Relaxed structures from a DFT study of these cases:
- N on O's site near the interface of amorphous Al2O3 on amorphous InGaZnO4
- N on O's site with added H near the interface of amorphous Al2O3 on amorphous InGaZnO4

They can include metastable forms and reference structures, such as a clean host or a free molecule. Learned potentials proposed many of the starting structures, and made any amorphous part.

A periodic cell (Al52Ga20HIn20NO157Zn20), relaxed in r2SCAN:
271
Lattice="11 0 0 0 11 0 0 0 25.6374" pbc="T T T"
O 7.583 9.474 0.225
Ga 8.301 3.753 0.322
O 0.29 9.912 0.25
In 2.574 3.941 0.495
Zn 6.952 0.248 0.679
Zn 3.561 0.527 0.679
O 5.705 7.183 0.673
Ga 5.696 5.294 1.087
O 8.957 5.334 1.107
In 3.569 7.494 1.102
O 1.385 7.708 1.144
In 9.418 9.079 1.068
O 5.86 3.217 1.183
In 10.942 6.135 1.174
O 3.841 5.369 1.325
O 3.087 2.195 1.631
O 9.09 2.662 1.611
O 3.357 9.79 1.584
Zn 10.996 2.888 1.653
O 0.412 0.965 1.75
Zn 1.478 9.631 1.855
O 0.928 4.476 2.195
O 5.835 0.28 2.343
O 8.807 10.591 2.468
Ga 5.816 2.107 2.587
O 9.661 7.532 2.557
O 6.382 5.537 2.878
Zn 8.439 5.813 2.976
Ga 10.381 0.285 3.102
O 4.264 7.669 3.119
Ga 2.841 2.01 3.426
Zn 8.86 2.859 3.514
O 0.418 9.716 3.515
In 4.281 9.852 3.485
O 7.169 2.072 3.849
O 1.077 6.711 3.765
O 4.591 2.659 3.895
Zn 4.967 4.67 3.97
Ga 1.344 4.86 3.992
Ga 10.754 7.973 3.997
O 2.909 0.335 4.11
In 7.379 10.902 4.141
O 9.347 4.539 4.258
In 6.007 7.293 4.321
O 1.627 2.983 4.354
Zn 2.889 7.112 4.383
O 6.044 9.353 4.421
O 10.105 1.45 4.497
O 3.2 5.159 4.611
O 7.904 6.858 5.018
Zn 1.63 10.206 5.052
O 2.987 8.852 5.189
Ga 5.682 2.393 5.521
O 6.136 4.208 5.541
O 8.774 10.042 5.471
Zn 0.131 2.9 5.657
O 10.642 8.097 5.803
O 6.49 0.824 5.933
O 0.837 4.859 5.921
In 8.277 4.946 5.971
O 4.993 6.829 6.145
In 2.777 4.016 6.427
In 9.755 0.524 6.505
O 4.115 2.307 6.627
In 8.641 8.22 6.6
Zn 0.259 6.484 6.747
O 0.796 10.717 6.725
O 9.691 2.627 7.014
In 3.865 8.315 7.033
Zn 2.724 0.859 7.224
O 1.482 2.477 7.196
Zn 5.636 5.368 7.321
O 9.375 6.26 7.394
O 4.082 10.368 7.507
O 1.728 7.614 7.611
O 6.966 8.767 7.746
In 6.255 10.789 7.7
O 7.396 4.382 7.785
Ga 0.758 9.219 7.842
O 8.37 0.386 8.117
O 4.003 4.493 8.095
In 8.054 2.52 8.52
Ga 4.384 2.648 8.577
O 10.042 8.99 8.567
O 6.046 1.832 8.667
In 0.185 3.061 8.765
Zn 8.472 5.492 9.021
O 3.284 1.162 9.213
O 5.939 6.091 9.22
O 4.156 8.267 9.162
O 1.821 9.7 9.325
O 10.836 1.117 9.453
Zn 2.2 7.563 9.592
In 6.303 8.124 9.637
Ga 3.817 10.114 9.585
O 9.395 3.805 9.651
O 5.778 10.318 9.844
Zn 1.52 0.499 9.995
O 1.645 3.913 9.963
In 9.283 10.894 9.959
Ga 9.96 7.882 10.105
Ga 4.639 5.206 10.155
O 8.288 7.055 10.217
O 4.508 3.361 10.382
O 0.449 6.89 10.366
Zn 6.103 1.212 10.572
O 8.046 1.497 10.579
O 3.197 6.336 10.745
Ga 2.825 2.982 11.123
O 9.734 9.356 11.263
O 2.017 1.425 11.61
In 1.158 5.289 11.576
In 9.174 2.826 11.723
N 3.345 9.96 11.666
H 2.994 10.922 11.771
O 5.469 5.709 11.944
Zn 7.553 6.244 11.943
Ga 4.352 7.193 11.99
O 5.834 8.361 12.001
O 5.272 1.235 12.267
O 10.938 3.654 12.274
O 8.132 4.518 12.406
O 2.794 4.175 12.512
Zn 5.084 10.298 12.489
O 10.072 1.038 12.748
Ga 0.876 1.3 13.021
Ga 9.816 8.959 13.071
O 8.327 7.742 13.18
Ga 2.334 9.221 13.177
O 0.579 8.324 13.344
Zn 4.35 4.687 13.399
O 3.286 7.517 13.384
O 0.589 5.636 13.603
Ga 5.987 2.019 13.709
O 7.828 2.191 13.796
Ga 6.725 8.396 13.778
O 1.507 10.793 13.88
O 5.902 3.816 14.07
Al 0.069 4.021 14.064
Al 7.775 4.068 14.07
O 6.327 10.17 14.065
O 0.976 2.523 14.337
Al 0.674 7.035 14.574
O 9.491 9.923 14.583
In 9.335 1.05 14.793
O 9.45 3.864 14.855
O 7.468 5.606 15.02
O 3.139 9.286 15.043
O 4.132 5.726 15.235
O 5.741 7.617 15.213
Al 3.66 7.561 15.26
O 5.348 1.433 15.386
O 10.239 7.255 15.564
Al 1.952 10.463 15.595
O 2.007 6.812 15.658
Al 6.222 10.918 15.675
O 3.1 3.423 15.802
Al 5.819 5.703 15.799
Al 2.469 5.082 16.036
Al 8.688 6.489 16.004
Al 1.427 2.542 16.071
O 0.696 4.294 16.058
Al 9.849 8.979 16.055
O 7.858 0.306 16.234
O 2.256 1.011 16.297
O 8.205 8.228 16.344
Al 4.614 2.765 16.4
O 0.487 9.684 16.35
O 10.535 1.893 16.466
Al 9.817 3.591 16.663
O 5.735 4.126 16.767
O 5.557 9.744 16.789
Al 6.534 8.21 16.936
O 8.067 2.834 17.232
O 8.934 5.171 17.186
O 3.962 7.681 17.26
O 6.631 6.391 17.37
Al 7.274 4.36 17.613
O 2.752 10.182 17.701
Al 7.909 1.175 17.776
O 2.53 5.244 17.814
Al 4.206 9.319 17.837
O 4.305 1.952 17.922
O 1.553 2.602 18.045
Al 2.647 1.065 18.134
Al 1.006 9.605 18.062
Al 2.751 6.898 18.321
O 10.328 3.533 18.485
O 1.385 7.966 18.544
O 10.196 9.114 18.537
O 6.493 0.547 18.638
Al 10.898 1.809 18.636
Al 1.172 4.331 18.616
O 6.765 8.509 18.712
O 0.881 0.224 18.821
O 9.332 0.838 18.76
O 0.129 5.767 18.877
Al 7.215 6.794 19.15
Al 9.469 5.064 19.209
O 7.478 4.759 19.328
O 8.954 6.85 19.335
Al 10.707 7.458 19.266
Al 5.128 1.531 19.466
O 4.565 9.354 19.627
Al 9.489 10.316 19.648
Al 6.393 9.98 19.786
O 3.345 0.91 19.884
O 3.47 6.753 19.935
O 1.889 4.26 20.327
O 0.459 1.933 20.44
O 5.959 6.402 20.355
O 6.002 2.814 20.453
O 8.003 10.189 20.508
Al 0.986 0.214 20.713
Al 4.853 7.777 20.744
Al 6.165 4.636 20.789
O 2.083 9.772 20.849
O 5.575 0.365 20.872
O 9.784 4.719 20.938
Al 3.771 10.495 20.939
O 0.124 7.494 20.994
Al 2.96 5.489 21.051
O 10.457 10.377 21.077
Al 1.31 3.018 21.468
O 6.208 8.791 21.458
O 4.386 4.584 21.632
Al 6.605 1.667 21.822
Al 0.064 5.799 21.81
Al 1.677 8.186 21.775
O 3.622 8.236 22.016
Al 7.6 9.625 22.135
O 1.834 6.287 22.153
O 8.277 2.346 22.253
O 7.2 4.862 22.303
Al 8.886 4.203 22.389
O 1.01 0.482 22.529
O 2.702 2.469 22.496
O 0.445 3.984 22.638
O 3.877 10.941 22.756
Al 4.152 3.383 22.918
Al 10.62 10.25 22.87
O 6.987 0.105 23.006
O 9.068 9.084 22.99
O 5.621 2.414 23.127
O 9.792 5.954 23.084
Al 2.478 0.865 23.307
O 0.777 8.866 23.28
O 5.032 6.429 23.618
Al 4.147 7.897 23.647
Al 6.589 5.756 23.717
Al 5.354 10.821 23.746
Al 9.28 7.471 23.769
Al 8.719 1.732 23.877
O 10.011 0.536 24.19
O 9.323 3.55 24.209
O 7.584 7.165 24.203
Al 0.11 3.935 24.334
O 5.361 9.117 24.258
O 4.065 3.479 24.688
O 2.83 8.03 24.779
O 2.156 0.536 24.967
Al 5.721 2.646 25.025
Al 1.049 8.393 25.021
O 6.698 4.602 25.103
O 5.204 0.811 25.227
O 7.512 1.953 25.182
O 0.996 5.151 25.222
O 10.269 7.666 25.235
Al 6.559 8.217 25.215
O 0.593 2.578 25.352
Al 0.453 0.743 25.514

A periodic cell (Al52Ga20HIn20NO157Zn20), relaxed in r2SCAN:
271
Lattice="11 0 0 0 11 0 0 0 25.6374" pbc="T T T"
O 7.582 9.484 0.225
O 0.287 9.919 0.242
Ga 8.305 3.753 0.316
In 2.577 3.952 0.495
Zn 6.944 0.252 0.68
Zn 3.557 0.546 0.686
O 5.718 7.189 0.661
Ga 5.699 5.302 1.076
O 8.977 5.328 1.098
In 3.589 7.519 1.076
O 1.4 7.722 1.132
In 9.419 9.093 1.052
O 5.85 3.229 1.174
In 10.957 6.147 1.17
O 3.845 5.392 1.311
O 3.084 2.206 1.646
O 9.089 2.663 1.611
Zn 10.992 2.893 1.643
O 3.35 9.818 1.6
O 0.411 0.971 1.745
Zn 1.474 9.645 1.842
O 0.937 4.472 2.177
O 5.826 0.284 2.35
O 9.647 7.543 2.529
O 8.805 10.595 2.474
Ga 5.807 2.116 2.572
O 6.404 5.554 2.862
Zn 8.458 5.809 2.959
Ga 10.377 0.304 3.096
O 4.315 7.705 3.082
Ga 2.849 2.028 3.443
Zn 8.864 2.878 3.515
O 0.407 9.727 3.494
In 4.282 9.886 3.493
O 1.057 6.719 3.692
O 7.172 2.087 3.815
O 4.604 2.685 3.886
Zn 5 4.697 3.977
Ga 1.342 4.877 3.967
Ga 10.737 7.979 3.965
In 7.393 10.922 4.138
O 2.911 0.366 4.175
Zn 2.883 7.117 4.249
O 9.37 4.551 4.263
In 6.054 7.324 4.277
O 1.634 3.012 4.363
O 10.114 1.466 4.496
O 6.038 9.389 4.466
O 3.212 5.191 4.55
O 7.945 6.896 4.996
Zn 1.598 10.176 5.038
O 2.959 8.828 5.109
Ga 5.727 2.43 5.499
O 6.192 4.233 5.522
O 8.769 10.08 5.511
Zn 0.116 2.973 5.654
O 10.654 8.131 5.761
O 6.603 0.905 5.937
O 0.856 4.928 5.893
In 8.288 4.988 5.971
O 5.071 6.819 6.103
In 2.794 4.066 6.375
In 9.787 0.561 6.515
O 4.146 2.352 6.568
In 8.673 8.241 6.598
Zn 0.285 6.552 6.73
O 0.845 10.755 6.733
In 3.908 8.304 6.9
Zn 2.742 0.959 7.03
O 9.703 2.663 7.014
O 1.485 2.549 7.167
O 4.162 10.416 7.231
Zn 5.655 5.41 7.377
O 9.409 6.306 7.391
O 1.744 7.703 7.599
In 6.396 10.824 7.655
O 7.421 4.449 7.8
O 7.037 8.801 7.8
Ga 0.834 9.321 7.931
O 3.997 4.53 8.018
O 8.447 0.423 8.165
In 8.082 2.569 8.523
Ga 4.415 2.738 8.539
O 6.075 1.895 8.635
O 10.136 9.057 8.632
In 0.229 3.101 8.782
Zn 8.517 5.539 9.035
O 4.176 8.343 9.008
O 3.336 1.193 9.058
Ga 3.895 10.263 9.11
O 5.93 6.128 9.269
O 1.983 9.836 9.351
O 10.915 1.145 9.466
Zn 2.286 7.477 9.498
O 9.429 3.834 9.648
In 6.292 8.166 9.675
O 5.691 10.407 9.758
Zn 1.64 0.652 10.011
O 1.693 3.885 10.016
In 9.363 10.948 10.036
Ga 10.005 7.903 10.136
O 8.329 7.084 10.232
O 4.538 3.416 10.373
Ga 4.723 5.277 10.354
O 0.506 6.913 10.363
Zn 6.099 1.265 10.547
O 8.053 1.525 10.586
O 3.207 6.365 10.747
H 2.748 9.661 11.119
Ga 2.892 3.008 11.212
O 9.79 9.368 11.311
In 1.207 5.318 11.613
O 2.175 1.385 11.681
In 9.183 2.863 11.729
O 5.906 8.484 11.934
N 3.337 9.335 11.877
O 5.444 5.933 12.013
Zn 7.526 6.296 11.974
Ga 4.196 7.52 11.957
O 5.215 1.249 12.229
O 10.96 3.671 12.257
O 8.124 4.551 12.397
Zn 4.916 10.364 12.423
O 2.845 4.231 12.551
O 10.111 1.06 12.728
Ga 0.937 1.241 13.034
Ga 9.788 8.932 13.112
O 8.292 7.76 13.22
Zn 4.339 4.956 13.448
Ga 2.241 9.08 13.389
O 3.317 7.289 13.54
O 0.52 8.242 13.461
Ga 5.917 2.068 13.681
O 7.775 2.191 13.745
O 0.591 5.596 13.657
Ga 6.664 8.441 13.742
O 5.87 3.872 14.027
O 6.201 10.191 14.049
O 1.479 10.74 13.95
Al 0.067 3.975 14.051
Al 7.757 4.07 14.055
O 0.996 2.496 14.334
O 9.486 9.942 14.595
Al 0.629 6.948 14.691
In 9.306 1.077 14.769
O 9.444 3.776 14.838
O 7.488 5.581 15.045
O 3.084 9.208 15.129
O 5.744 7.606 15.222
Al 3.659 7.49 15.342
O 5.313 1.461 15.365
O 4.138 5.683 15.397
O 10.195 7.226 15.653
Al 1.932 10.435 15.676
Al 6.17 10.933 15.654
O 3.075 3.393 15.843
Al 5.848 5.67 15.827
O 1.979 6.762 15.763
Al 1.413 2.51 16.084
O 0.67 4.255 16.099
Al 2.462 5.039 16.104
Al 8.622 6.499 16.098
Al 9.825 8.979 16.059
O 7.815 0.309 16.203
O 2.26 0.993 16.326
Al 4.601 2.758 16.422
O 8.185 8.268 16.374
O 0.455 9.666 16.401
O 10.543 1.86 16.473
Al 9.835 3.566 16.666
O 5.762 4.089 16.791
O 5.52 9.76 16.791
Al 6.506 8.227 16.926
O 8.088 2.786 17.24
O 8.933 5.125 17.206
O 3.974 7.662 17.309
O 6.681 6.395 17.357
Al 7.296 4.291 17.636
O 2.725 10.156 17.717
Al 7.901 1.13 17.768
O 4.303 1.928 17.938
O 2.529 5.203 17.876
Al 4.192 9.312 17.858
O 1.543 2.575 18.075
Al 0.982 9.577 18.109
Al 2.638 1.052 18.16
Al 2.741 6.871 18.343
O 10.321 3.504 18.507
Al 10.886 1.783 18.647
Al 1.156 4.299 18.649
O 1.379 7.939 18.577
O 10.195 9.089 18.599
O 6.489 0.525 18.653
O 6.736 8.501 18.714
O 0.87 0.206 18.848
O 9.323 0.801 18.758
O 0.12 5.741 18.902
Al 7.206 6.789 19.143
Al 9.461 5.039 19.218
O 7.471 4.729 19.339
O 8.943 6.828 19.331
Al 10.697 7.432 19.288
Al 5.123 1.509 19.48
O 4.553 9.346 19.644
Al 9.479 10.3 19.675
Al 6.383 9.967 19.797
O 3.34 0.889 19.903
O 3.464 6.74 19.957
O 5.955 6.387 20.346
O 1.879 4.244 20.356
O 0.443 1.92 20.461
O 5.993 2.799 20.462
O 7.991 10.171 20.524
Al 0.971 0.205 20.733
Al 4.849 7.762 20.747
Al 6.161 4.622 20.787
O 5.573 0.349 20.89
O 2.061 9.76 20.86
O 9.774 4.707 20.952
O 0.106 7.474 21.018
Al 3.755 10.467 20.958
Al 2.954 5.474 21.066
O 10.439 10.383 21.107
Al 1.302 3 21.486
O 6.204 8.77 21.473
O 4.385 4.574 21.64
Al 6.602 1.656 21.824
Al 0.063 5.778 21.822
Al 1.665 8.173 21.78
O 3.619 8.252 22.012
Al 7.592 9.611 22.15
O 1.834 6.283 22.167
O 8.268 2.34 22.257
O 7.192 4.856 22.305
Al 8.874 4.191 22.396
O 2.699 2.458 22.507
O 1.004 0.475 22.55
O 0.445 3.98 22.647
O 3.871 10.933 22.77
Al 4.15 3.372 22.92
Al 10.611 10.246 22.888
O 6.992 0.102 23.019
O 9.063 9.079 23.006
O 5.616 2.397 23.133
O 9.794 5.936 23.104
Al 2.476 0.859 23.318
O 0.77 8.86 23.284
O 5.032 6.441 23.61
Al 4.154 7.913 23.637
Al 6.586 5.76 23.712
Al 9.288 7.462 23.77
Al 5.354 10.832 23.75
Al 8.707 1.722 23.879
O 10.002 0.534 24.202
O 9.317 3.541 24.211
O 7.588 7.165 24.198
Al 0.101 3.945 24.339
O 5.369 9.126 24.258
O 4.065 3.481 24.688
O 2.839 8.056 24.769
O 2.155 0.542 24.979
Al 5.718 2.649 25.024
Al 1.054 8.398 25.017
O 6.701 4.608 25.099
O 5.201 0.814 25.236
O 7.506 1.954 25.188
O 1.001 5.16 25.218
O 10.275 7.667 25.237
Al 6.569 8.223 25.205
O 0.591 2.586 25.35
Al 0.448 0.752 25.51

A periodic cell (Al52Ga20HIn20NO157Zn20), relaxed in r2SCAN:
271
Lattice="11 0 0 0 11 0 0 0 25.6374" pbc="T T T"
O 7.589 9.484 0.232
Ga 8.284 3.746 0.336
O 0.287 9.923 0.259
In 2.567 3.947 0.498
Zn 6.928 0.25 0.664
Zn 3.559 0.532 0.672
O 5.702 7.189 0.661
Ga 5.695 5.301 1.088
O 8.959 5.326 1.101
In 3.566 7.501 1.098
O 1.386 7.717 1.134
In 9.422 9.091 1.088
O 5.878 3.215 1.187
In 10.942 6.141 1.162
O 3.84 5.377 1.314
O 3.089 2.201 1.617
O 9.065 2.65 1.625
O 3.362 9.785 1.554
Zn 10.971 2.889 1.667
O 0.401 0.969 1.768
Zn 1.489 9.639 1.864
O 0.919 4.475 2.183
O 5.816 0.279 2.312
O 9.687 7.522 2.543
O 8.832 10.561 2.537
Ga 5.825 2.094 2.588
O 6.389 5.543 2.87
Zn 8.453 5.801 2.975
Ga 10.408 0.278 3.15
O 4.287 7.69 3.11
Ga 2.856 2.008 3.413
In 4.318 9.871 3.443
Zn 8.858 2.819 3.539
O 0.455 9.713 3.534
O 1.126 6.718 3.737
O 7.161 2.029 3.872
O 4.604 2.649 3.892
Zn 4.986 4.667 3.98
Ga 1.355 4.864 3.974
Ga 10.788 7.96 3.979
O 2.914 0.32 4.06
In 7.436 10.895 4.224
O 1.643 2.981 4.34
O 9.333 4.513 4.252
In 6.043 7.312 4.298
Zn 2.924 7.125 4.393
O 6.065 9.376 4.421
O 10.097 1.429 4.547
O 3.211 5.165 4.585
O 7.937 6.872 4.995
Zn 1.672 10.224 5.079
O 3.044 8.876 5.2
Ga 5.708 2.369 5.526
O 6.153 4.19 5.524
Zn 0.117 2.86 5.646
O 8.808 10.047 5.574
O 10.668 8.058 5.773
O 0.82 4.835 5.882
In 8.252 4.957 5.95
O 6.554 0.828 6.017
O 5.048 6.836 6.118
In 2.768 3.979 6.362
O 4.127 2.287 6.603
In 8.699 8.202 6.641
In 9.794 0.458 6.679
Zn 0.261 6.458 6.723
O 0.85 10.689 6.773
In 3.951 8.348 7.008
O 9.722 2.556 7.087
O 1.471 2.458 7.162
Zn 5.636 5.395 7.341
Zn 2.743 0.893 7.358
O 9.371 6.217 7.376
O 1.787 7.577 7.575
O 6.974 8.768 7.739
O 4.053 10.393 7.696
O 7.393 4.352 7.763
In 6.284 10.793 7.796
Ga 0.834 9.18 7.869
O 3.973 4.544 7.996
O 8.436 0.351 8.344
In 8.038 2.504 8.513
Ga 4.428 2.777 8.516
O 10.122 8.853 8.476
O 6.021 1.827 8.637
In 0.213 3.012 8.773
Zn 8.437 5.495 9.013
O 4.264 8.086 9.084
O 3.204 1.532 9.312
O 6.056 6.037 9.266
O 1.889 9.652 9.368
Zn 2.218 7.324 9.48
O 10.956 1.097 9.575
In 6.421 8.099 9.642
O 9.4 3.812 9.651
Ga 3.841 9.809 9.711
O 5.747 10.289 9.916
O 1.621 3.882 10.005
Zn 1.659 0.409 10.098
Ga 10.019 7.889 10.072
O 8.348 7.067 10.221
Ga 4.758 5.28 10.316
In 9.319 0.139 10.352
O 4.659 3.442 10.363
O 0.473 6.845 10.387
Zn 5.952 1.29 10.546
O 7.885 1.664 10.626
O 3.197 6.288 10.756
Ga 2.941 2.876 10.961
O 9.778 9.34 11.262
In 1.297 5.27 11.593
O 2.11 1.365 11.716
In 9.01 3.044 11.665
N 3.554 9.357 11.651
Ga 4.284 7.496 11.914
O 5.409 5.877 12.015
Zn 7.485 6.416 11.977
O 6.108 8.315 11.995
O 5.196 1.209 12.285
O 10.917 3.558 12.317
Zn 5.106 10.276 12.416
O 9.956 1.003 12.46
O 2.826 4.024 12.469
O 8.135 4.7 12.473
Ga 0.614 1.783 12.615
Ga 9.855 8.952 13.065
Ga 2.391 9.1 13.161
O 8.422 7.75 13.313
Zn 4.314 4.803 13.352
O 3.281 7.331 13.445
O 0.621 8.351 13.405
H 2.325 0.463 13.532
O 0.542 5.616 13.562
Ga 5.967 2.041 13.676
O 7.832 2.239 13.748
Ga 6.777 8.418 13.808
O 1.666 10.819 13.838
O 5.878 3.839 14.019
Al 7.729 4.116 14.086
O 6.335 10.184 14.06
Al 0.028 4.038 14.161
O 0.699 2.346 14.349
O 9.573 10 14.55
Al 0.687 7.003 14.572
In 9.38 1.107 14.732
O 9.396 3.868 14.899
O 3.17 9.231 15.021
O 7.454 5.618 15.06
O 5.753 7.613 15.229
O 4.132 5.687 15.294
Al 3.664 7.503 15.261
O 5.353 1.448 15.364
O 10.255 7.258 15.565
O 1.995 6.774 15.679
Al 2.031 10.399 15.669
Al 6.234 10.936 15.661
O 3.065 3.378 15.751
Al 5.814 5.721 15.825
Al 1.378 2.507 16.046
O 0.709 4.276 15.951
Al 2.48 5.048 16.035
Al 8.697 6.503 16.003
Al 9.864 8.997 16.008
O 7.874 0.348 16.196
O 2.244 1.003 16.268
O 8.218 8.256 16.328
O 0.506 9.674 16.332
Al 4.603 2.77 16.371
O 10.504 1.902 16.531
Al 9.735 3.57 16.711
O 5.728 4.125 16.767
O 5.561 9.756 16.779
Al 6.544 8.221 16.929
O 8.928 5.187 17.203
O 8.044 2.852 17.269
O 3.961 7.665 17.263
O 6.632 6.398 17.392
Al 7.25 4.389 17.633
O 2.749 10.163 17.622
Al 7.909 1.173 17.764
O 2.51 5.216 17.812
Al 4.211 9.307 17.823
O 4.297 1.956 17.895
O 1.543 2.611 18.017
Al 2.639 1.079 18.115
Al 0.991 9.598 18.059
Al 2.74 6.879 18.312
O 10.326 3.546 18.496
O 1.388 7.965 18.54
O 10.206 9.122 18.547
O 6.49 0.55 18.621
Al 10.888 1.806 18.608
Al 1.165 4.322 18.65
O 6.767 8.524 18.704
O 0.9 0.228 18.795
O 9.325 0.833 18.759
O 0.131 5.772 18.886
Al 9.464 5.081 19.22
Al 7.213 6.812 19.164
O 7.477 4.776 19.345
O 8.955 6.868 19.344
Al 10.711 7.465 19.273
Al 5.127 1.538 19.445
O 4.551 9.357 19.611
Al 9.478 10.317 19.651
Al 6.384 9.987 19.782
O 3.343 0.906 19.851
O 3.458 6.744 19.929
O 1.886 4.252 20.341
O 0.462 1.936 20.415
O 5.996 2.821 20.439
O 5.951 6.412 20.356
O 7.993 10.195 20.507
Al 0.982 0.219 20.7
Al 4.837 7.779 20.739
Al 6.158 4.644 20.795
O 2.079 9.779 20.838
O 5.564 0.373 20.854
O 9.782 4.729 20.944
Al 3.766 10.505 20.927
O 0.124 7.501 21
Al 2.954 5.489 21.059
O 10.455 10.386 21.071
O 6.194 8.803 21.443
Al 1.296 3.007 21.477
O 4.383 4.587 21.63
Al 6.6 1.675 21.814
Al 0.06 5.806 21.82
Al 1.673 8.195 21.78
O 3.612 8.24 22.011
Al 7.588 9.628 22.133
O 8.272 2.351 22.248
O 1.828 6.288 22.158
O 7.197 4.87 22.304
Al 8.882 4.209 22.395
O 1.004 0.502 22.513
O 2.7 2.473 22.494
O 0.43 3.976 22.642
O 3.868 10.945 22.743
Al 4.148 3.389 22.92
Al 10.614 10.265 22.867
O 6.973 0.111 22.991
O 9.061 9.091 22.981
O 5.618 2.424 23.118
O 9.787 5.963 23.09
Al 2.471 0.869 23.304
O 0.776 8.887 23.279
O 5.028 6.435 23.599
Al 4.146 7.902 23.643
Al 6.584 5.763 23.72
Al 5.344 10.828 23.734
Al 9.276 7.482 23.771
Al 8.718 1.742 23.874
O 10.008 0.542 24.183
O 9.312 3.555 24.21
O 7.579 7.175 24.2
O 5.365 9.123 24.248
Al 0.099 3.933 24.342
O 4.062 3.484 24.687
O 2.826 8.038 24.768
O 2.145 0.543 24.962
Al 5.717 2.654 25.022
Al 1.048 8.408 25.023
O 6.688 4.606 25.1
O 5.193 0.82 25.208
O 7.506 1.952 25.174
O 0.995 5.153 25.212
O 10.267 7.682 25.232
Al 6.562 8.23 25.217
O 0.574 2.58 25.365
Al 0.447 0.749 25.529
